Relaxed structures from a DFT study of interstitial C at the 1/2⟨110⟩ edge dislocation in Ni (Fm-3m)

They can include metastable forms and reference structures, such as a clean host or a free molecule. Learned potentials proposed many of the starting structures, and made any amorphous part.

The defect in the dipole's cell (CNi744, net moment 475.6 μB), relaxed in RPBE with the first 498 atoms held:
745
Lattice="39.1815 0 0 0.065 24.6281 2.177 0 0 8.7077" pbc="T T T"
Ni 5.108 1.244 0.644
Ni 7.734 1.296 0.631
Ni 10.379 1.299 0.629
Ni 13.014 1.258 0.639
Ni 28.683 6.847 0.636
Ni 23.668 6.92 0.636
Ni 26.174 6.865 0.636
Ni 31.193 6.863 0.636
Ni 33.701 6.915 0.635
Ni 21.172 7.009 0.636
Ni 36.202 7.001 0.634
Ni 18.698 7.128 0.649
Ni 38.684 7.111 0.64
Ni 26.06 0.731 0.725
Ni 23.46 0.802 0.715
Ni 20.858 0.911 0.698
Ni 18.248 1.038 0.679
Ni 15.633 1.165 0.658
Ni 1.95 7.242 0.672
Ni 16.267 7.271 0.694
Ni 4.35 7.377 0.751
Ni 13.881 7.39 0.792
Ni 6.726 7.414 0.866
Ni 9.112 7.386 0.933
Ni 11.504 7.396 0.901
Ni 17.029 3.124 1.344
Ni 3.725 3.226 1.322
Ni 14.4 3.247 1.309
Ni 6.372 3.305 1.284
Ni 9.052 3.316 1.261
Ni 11.738 3.307 1.273
Ni 25.069 15.135 1.347
Ni 24.807 2.797 1.403
Ni 27.382 2.752 1.409
Ni 29.956 2.751 1.409
Ni 22.227 2.881 1.39
Ni 19.637 2.994 1.37
Ni 1.107 3.103 1.352
Ni 24.971 8.947 1.364
Ni 27.45 8.913 1.356
Ni 29.931 8.911 1.356
Ni 32.411 8.943 1.363
Ni 22.498 9.021 1.375
Ni 20.04 9.131 1.393
Ni 0.614 9.246 1.412
Ni 17.6 9.268 1.424
Ni 22.64 15.215 1.405
Ni 20.211 15.354 1.45
Ni 3.046 9.382 1.454
Ni 15.171 9.404 1.471
Ni 5.475 9.473 1.51
Ni 12.743 9.474 1.529
Ni 17.768 15.489 1.479
Ni 15.308 15.595 1.495
Ni 7.874 15.692 1.512
Ni 10.355 15.694 1.513
Ni 12.835 15.663 1.506
Ni 7.901 9.487 1.557
Ni 10.321 9.48 1.565
Ni 7.706 5.32 1.839
Ni 10.4 5.315 1.826
Ni 4.979 5.29 1.928
Ni 13.115 5.297 1.888
Ni 18.449 5.08 2.047
Ni 2.304 5.186 2.016
Ni 15.824 5.208 1.991
Ni 26.131 4.813 2.101
Ni 28.675 4.793 2.104
Ni 31.219 4.811 2.102
Ni 23.583 4.872 2.093
Ni 33.765 4.868 2.095
Ni 21.026 4.964 2.076
Ni 36.318 4.956 2.081
Ni 38.884 5.065 2.058
Ni 23.775 11.042 2.103
Ni 26.235 10.99 2.083
Ni 28.695 10.974 2.074
Ni 21.322 11.14 2.126
Ni 23.938 17.223 2.092
Ni 6.521 23.87 2.143
Ni 9.123 23.899 2.14
Ni 11.729 23.88 2.143
Ni 18.88 11.273 2.152
Ni 16.441 11.41 2.183
Ni 4.22 11.498 2.208
Ni 13.998 11.509 2.219
Ni 6.668 11.551 2.242
Ni 21.547 17.353 2.184
Ni 19.109 17.493 2.223
Ni 16.632 17.608 2.233
Ni 6.608 17.737 2.232
Ni 11.627 17.743 2.233
Ni 14.134 17.693 2.233
Ni 9.118 17.758 2.233
Ni 24.772 23.355 2.228
Ni 22.154 23.455 2.208
Ni 19.539 23.582 2.188
Ni 16.931 23.709 2.169
Ni 14.329 23.814 2.152
Ni 9.111 11.559 2.261
Ni 11.552 11.55 2.251
Ni 16.941 1.103 2.846
Ni 3.801 1.199 2.83
Ni 14.324 1.217 2.825
Ni 6.419 1.277 2.813
Ni 9.055 1.302 2.806
Ni 11.7 1.285 2.81
Ni 29.938 6.85 2.813
Ni 24.92 6.888 2.813
Ni 27.428 6.852 2.813
Ni 32.447 6.885 2.813
Ni 22.418 6.961 2.812
Ni 34.953 6.954 2.812
Ni 19.931 7.065 2.817
Ni 37.446 7.053 2.812
Ni 0.732 7.174 2.829
Ni 17.476 7.196 2.843
Ni 25.035 13.074 2.814
Ni 22.589 13.151 2.85
Ni 27.362 0.712 2.904
Ni 24.76 0.761 2.898
Ni 22.16 0.853 2.884
Ni 19.554 0.973 2.865
Ni 3.156 7.313 2.882
Ni 15.07 7.342 2.914
Ni 20.15 13.279 2.883
Ni 17.709 13.417 2.911
Ni 15.26 13.531 2.935
Ni 7.85 19.805 2.942
Ni 10.393 19.809 2.942
Ni 12.938 19.773 2.947
Ni 5.539 7.412 2.986
Ni 12.693 7.405 3.028
Ni 5.42 13.593 2.951
Ni 7.882 13.627 2.967
Ni 10.342 13.628 2.97
Ni 12.802 13.6 2.956
Ni 20.642 19.477 3.014
Ni 18.051 19.599 2.978
Ni 15.489 19.701 2.958
Ni 7.917 7.398 3.088
Ni 10.31 7.385 3.107
Ni 23.295 19.355 3.089
Ni 7.709 3.316 3.446
Ni 10.396 3.313 3.439
Ni 18.335 3.058 3.535
Ni 2.413 3.166 3.515
Ni 15.718 3.189 3.505
Ni 5.044 3.275 3.48
Ni 13.074 3.287 3.467
Ni 26.21 8.926 3.536
Ni 28.69 8.908 3.532
Ni 31.171 8.923 3.536
Ni 23.733 8.979 3.546
Ni 28.669 2.746 3.586
Ni 23.518 2.835 3.574
Ni 26.095 2.769 3.584
Ni 20.934 2.935 3.558
Ni 21.267 9.072 3.56
Ni 18.818 9.197 3.583
Ni 1.832 9.315 3.608
Ni 16.385 9.34 3.623
Ni 23.854 15.164 3.553
Ni 21.427 15.282 3.606
Ni 18.992 15.424 3.644
Ni 6.55 21.832 3.638
Ni 11.697 21.841 3.638
Ni 14.274 21.78 3.647
Ni 9.123 21.859 3.636
Ni 4.26 9.437 3.658
Ni 13.957 9.45 3.677
Ni 6.689 9.487 3.714
Ni 9.111 9.482 3.743
Ni 11.531 9.481 3.729
Ni 16.54 15.546 3.665
Ni 14.072 15.634 3.678
Ni 6.633 15.678 3.686
Ni 9.115 15.697 3.69
Ni 11.595 15.683 3.687
Ni 22.068 21.431 3.714
Ni 19.453 21.563 3.685
Ni 16.857 21.684 3.663
Ni 24.708 21.325 3.751
Ni 9.055 5.318 4.001
Ni 11.751 5.312 4.023
Ni 6.346 5.315 4.052
Ni 14.48 5.262 4.12
Ni 19.742 5.019 4.241
Ni 37.598 5.008 4.248
Ni 0.997 5.125 4.218
Ni 17.145 5.144 4.201
Ni 3.63 5.245 4.156
Ni 25.125 17.199 4.21
Ni 24.858 4.838 4.275
Ni 27.404 4.798 4.28
Ni 29.947 4.797 4.28
Ni 32.491 4.835 4.277
Ni 22.306 4.915 4.263
Ni 35.04 4.909 4.266
Ni 25.005 11.011 4.269
Ni 27.465 10.979 4.253
Ni 22.548 11.086 4.291
Ni 20.1 11.204 4.315
Ni 17.661 11.343 4.344
Ni 22.747 17.28 4.322
Ni 5.222 23.839 4.325
Ni 15.63 23.765 4.337
Ni 7.821 23.89 4.318
Ni 10.426 23.895 4.318
Ni 13.029 23.852 4.323
Ni 5.444 11.532 4.402
Ni 12.774 11.536 4.413
Ni 15.22 11.467 4.377
Ni 7.89 11.559 4.431
Ni 10.331 11.557 4.436
Ni 20.335 17.426 4.386
Ni 17.874 17.554 4.407
Ni 12.881 17.723 4.41
Ni 15.385 17.654 4.41
Ni 7.863 17.752 4.409
Ni 10.373 17.755 4.41
Ni 26.086 23.325 4.412
Ni 23.463 23.399 4.395
Ni 20.846 23.517 4.375
Ni 18.234 23.647 4.355
Ni 18.248 1.038 5.032
Ni 5.109 1.244 4.998
Ni 15.633 1.165 5.012
Ni 7.734 1.296 4.985
Ni 10.379 1.299 4.983
Ni 13.014 1.258 4.993
Ni 28.683 6.847 4.99
Ni 23.668 6.92 4.989
Ni 26.174 6.865 4.99
Ni 31.193 6.863 4.99
Ni 33.701 6.915 4.989
Ni 21.172 7.009 4.99
Ni 36.202 7.001 4.988
Ni 18.698 7.128 5.003
Ni 38.684 7.111 4.994
Ni 1.95 7.242 5.026
Ni 16.267 7.271 5.048
Ni 23.811 13.104 5.009
Ni 26.257 13.056 4.975
Ni 21.369 13.211 5.044
Ni 26.06 0.731 5.079
Ni 23.46 0.802 5.069
Ni 20.858 0.911 5.052
Ni 4.35 7.376 5.105
Ni 13.881 7.39 5.146
Ni 18.93 13.349 5.075
Ni 16.486 13.479 5.1
Ni 6.651 13.615 5.137
Ni 9.112 13.63 5.148
Ni 11.572 13.618 5.142
Ni 14.032 13.571 5.123
Ni 14.212 19.741 5.128
Ni 16.768 19.653 5.144
Ni 6.578 19.788 5.12
Ni 9.122 19.812 5.119
Ni 11.665 19.796 5.121
Ni 6.726 7.414 5.22
Ni 21.957 19.413 5.221
Ni 19.341 19.54 5.171
Ni 9.112 7.386 5.287
Ni 11.504 7.395 5.255
Ni 24.656 19.314 5.321
Ni 6.372 3.305 5.638
Ni 9.051 3.316 5.615
Ni 11.738 3.307 5.626
Ni 22.227 2.881 5.744
Ni 19.637 2.994 5.724
Ni 1.107 3.103 5.706
Ni 17.029 3.124 5.698
Ni 3.725 3.226 5.675
Ni 14.4 3.247 5.663
Ni 24.971 8.947 5.717
Ni 27.45 8.913 5.71
Ni 29.931 8.911 5.71
Ni 32.411 8.943 5.716
Ni 22.498 9.021 5.729
Ni 20.04 9.131 5.746
Ni 25.069 15.135 5.701
Ni 24.807 2.797 5.757
Ni 27.382 2.752 5.762
Ni 29.956 2.751 5.763
Ni 0.614 9.246 5.765
Ni 17.6 9.268 5.778
Ni 3.046 9.382 5.808
Ni 15.171 9.404 5.825
Ni 22.64 15.215 5.758
Ni 20.211 15.354 5.804
Ni 17.768 15.489 5.833
Ni 15.308 15.595 5.849
Ni 18.153 21.625 5.85
Ni 15.564 21.736 5.831
Ni 12.985 21.815 5.818
Ni 7.837 21.851 5.813
Ni 10.41 21.855 5.814
Ni 5.475 9.473 5.864
Ni 7.901 9.487 5.911
Ni 10.321 9.48 5.919
Ni 12.743 9.474 5.883
Ni 7.874 15.692 5.866
Ni 10.355 15.694 5.867
Ni 12.835 15.663 5.86
Ni 23.384 21.371 5.908
Ni 20.758 21.497 5.875
Ni 7.706 5.32 6.193
Ni 10.4 5.315 6.18
Ni 13.115 5.297 6.241
Ni 15.824 5.208 6.345
Ni 4.98 5.29 6.282
Ni 23.583 4.872 6.447
Ni 33.765 4.868 6.449
Ni 21.026 4.964 6.43
Ni 36.318 4.956 6.435
Ni 18.449 5.08 6.401
Ni 38.884 5.065 6.412
Ni 2.304 5.186 6.37
Ni 26.235 10.99 6.437
Ni 28.695 10.974 6.428
Ni 23.938 17.223 6.446
Ni 26.131 4.813 6.455
Ni 28.675 4.793 6.458
Ni 31.219 4.811 6.456
Ni 23.775 11.042 6.457
Ni 21.322 11.14 6.479
Ni 18.88 11.273 6.506
Ni 16.441 11.41 6.537
Ni 21.547 17.353 6.537
Ni 19.539 23.582 6.542
Ni 16.931 23.709 6.523
Ni 14.329 23.814 6.506
Ni 6.521 23.87 6.497
Ni 9.123 23.899 6.494
Ni 11.729 23.88 6.496
Ni 4.22 11.498 6.562
Ni 13.998 11.509 6.572
Ni 6.668 11.551 6.596
Ni 9.111 11.559 6.614
Ni 11.552 11.55 6.605
Ni 19.109 17.493 6.577
Ni 16.632 17.608 6.587
Ni 6.608 17.737 6.586
Ni 11.627 17.743 6.587
Ni 14.134 17.693 6.587
Ni 9.118 17.758 6.587
Ni 24.772 23.355 6.582
Ni 22.154 23.455 6.562
Ni 22.16 0.853 7.238
Ni 19.554 0.973 7.219
Ni 16.941 1.103 7.2
Ni 3.801 1.199 7.184
Ni 14.324 1.217 7.179
Ni 6.419 1.277 7.167
Ni 9.056 1.302 7.16
Ni 11.699 1.285 7.164
Ni 29.938 6.85 7.167
Ni 24.92 6.888 7.167
Ni 27.428 6.852 7.167
Ni 32.447 6.885 7.167
Ni 22.418 6.961 7.166
Ni 34.953 6.954 7.166
Ni 19.931 7.065 7.171
Ni 37.446 7.053 7.167
Ni 0.732 7.174 7.183
Ni 17.476 7.196 7.197
Ni 3.156 7.313 7.236
Ni 25.035 13.074 7.168
Ni 22.589 13.151 7.204
Ni 20.15 13.279 7.237
Ni 27.362 0.712 7.258
Ni 24.76 0.761 7.252
Ni 15.07 7.342 7.268
Ni 5.539 7.412 7.34
Ni 17.709 13.417 7.265
Ni 15.26 13.531 7.289
Ni 5.42 13.593 7.305
Ni 7.882 13.627 7.321
Ni 10.342 13.628 7.324
Ni 12.802 13.6 7.31
Ni 18.051 19.599 7.332
Ni 15.489 19.701 7.312
Ni 7.85 19.805 7.296
Ni 10.393 19.809 7.296
Ni 12.938 19.773 7.301
Ni 7.917 7.398 7.442
Ni 12.694 7.405 7.382
Ni 23.294 19.354 7.442
Ni 20.642 19.477 7.368
Ni 10.31 7.385 7.461
Ni 5.044 3.275 7.834
Ni 7.709 3.316 7.8
Ni 10.396 3.314 7.793
Ni 13.074 3.287 7.821
Ni 28.669 2.746 7.94
Ni 23.518 2.835 7.928
Ni 26.095 2.769 7.938
Ni 20.934 2.935 7.912
Ni 18.335 3.058 7.889
Ni 2.413 3.167 7.869
Ni 15.718 3.19 7.859
Ni 26.21 8.926 7.89
Ni 28.69 8.908 7.886
Ni 31.171 8.923 7.89
Ni 23.733 8.979 7.9
Ni 21.267 9.072 7.914
Ni 18.818 9.197 7.937
Ni 23.854 15.164 7.907
Ni 1.832 9.315 7.962
Ni 16.385 9.34 7.977
Ni 4.26 9.437 8.012
Ni 13.957 9.45 8.031
Ni 21.427 15.282 7.961
Ni 18.992 15.424 7.998
Ni 16.54 15.546 8.019
Ni 14.072 15.634 8.032
Ni 6.633 15.678 8.04
Ni 9.115 15.697 8.045
Ni 11.595 15.683 8.042
Ni 19.453 21.563 8.038
Ni 16.857 21.684 8.016
Ni 6.55 21.832 7.992
Ni 11.697 21.841 7.992
Ni 14.274 21.78 8.001
Ni 9.123 21.859 7.99
Ni 6.689 9.487 8.068
Ni 9.111 9.482 8.098
Ni 11.531 9.481 8.083
Ni 24.707 21.325 8.105
Ni 22.068 21.431 8.067
Ni 6.346 5.315 8.406
Ni 9.054 5.318 8.355
Ni 11.751 5.312 8.377
Ni 3.63 5.245 8.51
Ni 14.48 5.262 8.474
Ni 24.858 4.838 8.629
Ni 27.404 4.798 8.634
Ni 29.947 4.797 8.635
Ni 32.491 4.835 8.631
Ni 22.306 4.915 8.617
Ni 35.04 4.909 8.62
Ni 19.742 5.019 8.595
Ni 37.598 5.008 8.602
Ni 0.997 5.125 8.572
Ni 17.145 5.144 8.556
Ni 25.005 11.011 8.623
Ni 27.465 10.979 8.608
Ni 22.548 11.086 8.645
Ni 25.125 17.2 8.564
Ni 20.1 11.204 8.669
Ni 17.661 11.343 8.698
Ni 15.22 11.467 8.731
Ni 22.747 17.28 8.676
Ni 20.335 17.426 8.74
Ni 23.463 23.399 8.749
Ni 20.846 23.517 8.729
Ni 18.234 23.647 8.709
Ni 5.222 23.839 8.679
Ni 15.63 23.765 8.691
Ni 7.821 23.89 8.672
Ni 10.426 23.895 8.672
Ni 13.029 23.852 8.677
Ni 5.444 11.532 8.757
Ni 12.774 11.536 8.767
Ni 7.89 11.559 8.785
Ni 10.331 11.557 8.79
Ni 17.874 17.554 8.761
Ni 12.881 17.723 8.764
Ni 15.385 17.654 8.764
Ni 7.863 17.752 8.763
Ni 10.373 17.755 8.764
Ni 26.086 23.325 8.766
Ni 26.258 13.056 9.329
Ni 23.811 13.104 9.363
Ni 21.369 13.211 9.398
Ni 18.93 13.349 9.429
Ni 16.486 13.479 9.454
Ni 6.651 13.615 9.491
Ni 9.112 13.63 9.502
Ni 11.572 13.618 9.496
Ni 14.032 13.571 9.477
Ni 19.341 19.54 9.525
Ni 14.212 19.741 9.482
Ni 16.768 19.653 9.498
Ni 6.578 19.788 9.475
Ni 9.121 19.812 9.473
Ni 11.665 19.796 9.475
Ni 21.957 19.413 9.576
Ni 24.656 19.314 9.675
Ni 20.758 21.497 10.229
Ni 18.153 21.625 10.204
Ni 15.564 21.736 10.185
Ni 12.985 21.815 10.173
Ni 7.837 21.851 10.168
Ni 10.41 21.855 10.168
Ni 23.384 21.371 10.262
Ni 28.663 0.707 0.728
Ni 31.267 0.73 0.725
Ni 33.864 0.799 0.712
Ni 36.463 0.906 0.694
Ni 39.069 1.026 0.678
Ni 2.496 1.145 0.662
Ni 32.529 2.795 1.403
Ni 35.105 2.876 1.39
Ni 37.69 2.983 1.372
Ni 34.887 9.008 1.374
Ni 37.351 9.114 1.386
Ni 32.325 15.112 1.353
Ni 34.762 15.192 1.418
Ni 37.202 15.329 1.459
Ni 0.464 15.467 1.476
Ni 2.923 15.578 1.492
Ni 5.395 15.654 1.504
Ni 28.694 17.219 1.936
Ni 26.309 17.204 1.981
Ni 31.074 17.193 1.992
Ni 31.154 10.983 2.083
Ni 33.616 11.026 2.104
Ni 36.074 11.119 2.125
Ni 38.52 11.249 2.146
Ni 33.432 17.183 2.089
Ni 1.778 11.389 2.175
Ni 35.863 17.328 2.168
Ni 38.346 17.468 2.202
Ni 1.62 17.59 2.228
Ni 4.109 17.679 2.229
Ni 27.401 23.31 2.24
Ni 30.045 23.308 2.239
Ni 32.674 23.351 2.226
Ni 35.29 23.455 2.199
Ni 37.907 23.581 2.181
Ni 1.328 23.694 2.167
Ni 3.926 23.799 2.154
Ni 1.193 1.089 2.849
Ni 27.477 13.048 2.788
Ni 29.916 13.044 2.789
Ni 32.358 13.053 2.817
Ni 29.964 0.714 2.905
Ni 32.565 0.76 2.897
Ni 35.162 0.849 2.88
Ni 37.765 0.966 2.863
Ni 34.81 13.12 2.854
Ni 37.257 13.249 2.883
Ni 0.514 13.397 2.908
Ni 2.962 13.516 2.93
Ni 36.93 19.551 2.935
Ni 5.311 19.763 2.945
Ni 0.247 19.587 2.967
Ni 2.776 19.687 2.954
Ni 34.073 19.35 3.093
Ni 26.019 19.294 3.191
Ni 28.709 19.288 3.224
Ni 31.397 19.291 3.185
Ni 38.988 3.043 3.54
Ni 33.65 8.969 3.545
Ni 26.279 15.123 3.499
Ni 28.697 15.121 3.479
Ni 31.114 15.113 3.503
Ni 31.241 2.769 3.584
Ni 33.816 2.831 3.575
Ni 36.396 2.927 3.558
Ni 36.121 9.056 3.556
Ni 38.576 9.177 3.574
Ni 33.537 15.121 3.554
Ni 35.979 15.212 3.617
Ni 38.414 15.407 3.643
Ni 3.982 21.767 3.647
Ni 1.687 15.53 3.663
Ni 4.156 15.622 3.675
C 35.65 18.475 3.664
Ni 35.371 21.46 3.701
Ni 38.014 21.587 3.69
Ni 1.41 21.675 3.662
Ni 27.377 21.294 3.784
Ni 30.056 21.293 3.783
Ni 32.712 21.334 3.759
Ni 27.499 17.216 4.124
Ni 29.884 17.21 4.131
Ni 32.248 17.193 4.22
Ni 29.924 10.976 4.254
Ni 32.386 11.001 4.271
Ni 34.846 11.066 4.292
Ni 37.298 11.181 4.313
Ni 0.557 11.322 4.337
Ni 2.63 23.751 4.339
Ni 2.998 11.45 4.368
Ni 34.593 17.164 4.387
Ni 37.088 17.416 4.404
Ni 0.367 17.543 4.404
Ni 2.857 17.64 4.407
Ni 5.357 17.712 4.408
Ni 28.723 23.306 4.418
Ni 31.355 23.33 4.414
Ni 33.978 23.399 4.391
Ni 36.6 23.518 4.368
Ni 39.218 23.646 4.355
Ni 36.462 0.903 5.046
Ni 39.067 1.024 5.032
Ni 2.497 1.147 5.017
Ni 28.698 13.045 4.962
Ni 31.141 13.051 4.979
Ni 33.587 13.084 5.016
Ni 28.662 0.709 5.083
Ni 31.266 0.731 5.08
Ni 33.865 0.797 5.067
Ni 36.034 13.179 5.052
Ni 38.473 13.333 5.073
Ni 1.735 13.462 5.097
Ni 4.19 13.56 5.117
Ni 1.499 19.642 5.139
Ni 4.04 19.729 5.127
Ni 38.145 19.552 5.178
Ni 32.719 19.311 5.347
Ni 35.456 19.427 5.27
Ni 27.371 19.29 5.394
Ni 30.051 19.287 5.394
Ni 35.105 2.875 5.744
Ni 37.69 2.983 5.726
Ni 34.887 9.008 5.728
Ni 37.351 9.114 5.741
Ni 27.491 15.123 5.66
Ni 29.91 15.119 5.663
Ni 32.339 15.13 5.706
Ni 32.529 2.794 5.757
Ni 34.769 15.168 5.79
Ni 37.193 15.338 5.811
Ni 0.456 15.476 5.831
Ni 2.92 15.58 5.846
Ni 0.12 21.625 5.85
Ni 2.696 21.724 5.832
Ni 5.267 21.804 5.819
Ni 5.394 15.654 5.857
Ni 26.038 21.302 5.947
Ni 34.03 21.374 5.903
Ni 36.691 21.496 5.863
Ni 28.716 21.293 5.966
Ni 31.381 21.308 5.953
Ni 26.311 17.204 6.335
Ni 28.697 17.219 6.292
Ni 31.083 17.196 6.349
Ni 31.155 10.986 6.438
Ni 33.617 11.029 6.459
Ni 36.074 11.12 6.481
Ni 38.519 11.254 6.501
Ni 1.777 11.389 6.529
Ni 33.455 17.215 6.487
Ni 37.905 23.575 6.534
Ni 1.333 23.698 6.525
Ni 3.927 23.799 6.509
Ni 35.862 17.32 6.593
Ni 38.309 17.485 6.581
Ni 1.61 17.592 6.581
Ni 4.105 17.679 6.583
Ni 27.4 23.311 6.594
Ni 30.039 23.314 6.597
Ni 32.668 23.357 6.581
Ni 35.288 23.448 6.551
Ni 27.477 13.048 7.141
Ni 29.918 13.044 7.143
Ni 35.163 0.848 7.233
Ni 37.764 0.963 7.216
Ni 1.19 1.085 7.201
Ni 32.364 13.065 7.172
Ni 34.812 13.126 7.217
Ni 37.253 13.262 7.239
Ni 29.966 0.712 7.259
Ni 32.567 0.757 7.251
Ni 0.513 13.4 7.261
Ni 2.962 13.515 7.283
Ni 0.219 19.588 7.322
Ni 2.768 19.687 7.308
Ni 5.309 19.762 7.299
Ni 34.12 19.348 7.45
Ni 36.81 19.463 7.358
Ni 26.019 19.295 7.545
Ni 28.712 19.288 7.579
Ni 31.399 19.289 7.552
Ni 28.699 15.122 7.832
Ni 31.242 2.767 7.938
Ni 33.816 2.83 7.928
Ni 36.396 2.927 7.912
Ni 38.987 3.043 7.893
Ni 33.649 8.97 7.899
Ni 36.121 9.057 7.911
Ni 38.576 9.178 7.928
Ni 26.28 15.123 7.853
Ni 31.119 15.114 7.856
Ni 33.548 15.149 7.924
Ni 35.981 15.262 7.982
Ni 38.417 15.409 8
Ni 1.69 15.528 8.015
Ni 4.157 15.621 8.028
Ni 35.371 21.424 8.043
Ni 37.992 21.555 8.024
Ni 1.404 21.671 8.017
Ni 3.98 21.766 8.001
Ni 27.376 21.293 8.137
Ni 30.055 21.293 8.14
Ni 32.724 21.322 8.102
Ni 27.502 17.216 8.477
Ni 29.891 17.21 8.484
Ni 29.924 10.975 8.607
Ni 32.386 11.002 8.624
Ni 34.846 11.068 8.648
Ni 32.268 17.184 8.584
Ni 37.298 11.185 8.666
Ni 0.558 11.321 8.69
Ni 2.998 11.448 8.721
Ni 34.653 17.273 8.696
Ni 37.087 17.414 8.747
Ni 33.984 23.392 8.743
Ni 36.597 23.514 8.714
Ni 39.208 23.634 8.706
Ni 2.628 23.749 8.693
Ni 0.374 17.536 8.752
Ni 2.859 17.638 8.759
Ni 5.358 17.712 8.761
Ni 28.722 23.306 8.773
Ni 31.361 23.324 8.766
Ni 28.697 13.044 9.315
Ni 31.137 13.047 9.33
Ni 33.587 13.088 9.369
Ni 36.034 13.19 9.404
Ni 38.476 13.327 9.426
Ni 1.738 13.459 9.449
Ni 4.191 13.559 9.471
Ni 35.492 19.424 9.528
Ni 38.129 19.527 9.484
Ni 1.497 19.638 9.489
Ni 4.04 19.728 9.479
Ni 27.37 19.29 9.747
Ni 30.053 19.286 9.747
Ni 32.772 19.302 9.667
Ni 27.489 15.122 10.014
Ni 29.904 15.116 10.015
Ni 36.686 21.515 10.197
Ni 0.104 21.612 10.2
Ni 2.692 21.721 10.184
Ni 5.266 21.804 10.172
Ni 26.038 21.302 10.301
Ni 28.717 21.291 10.319
Ni 31.401 21.296 10.299
Ni 34.055 21.366 10.253
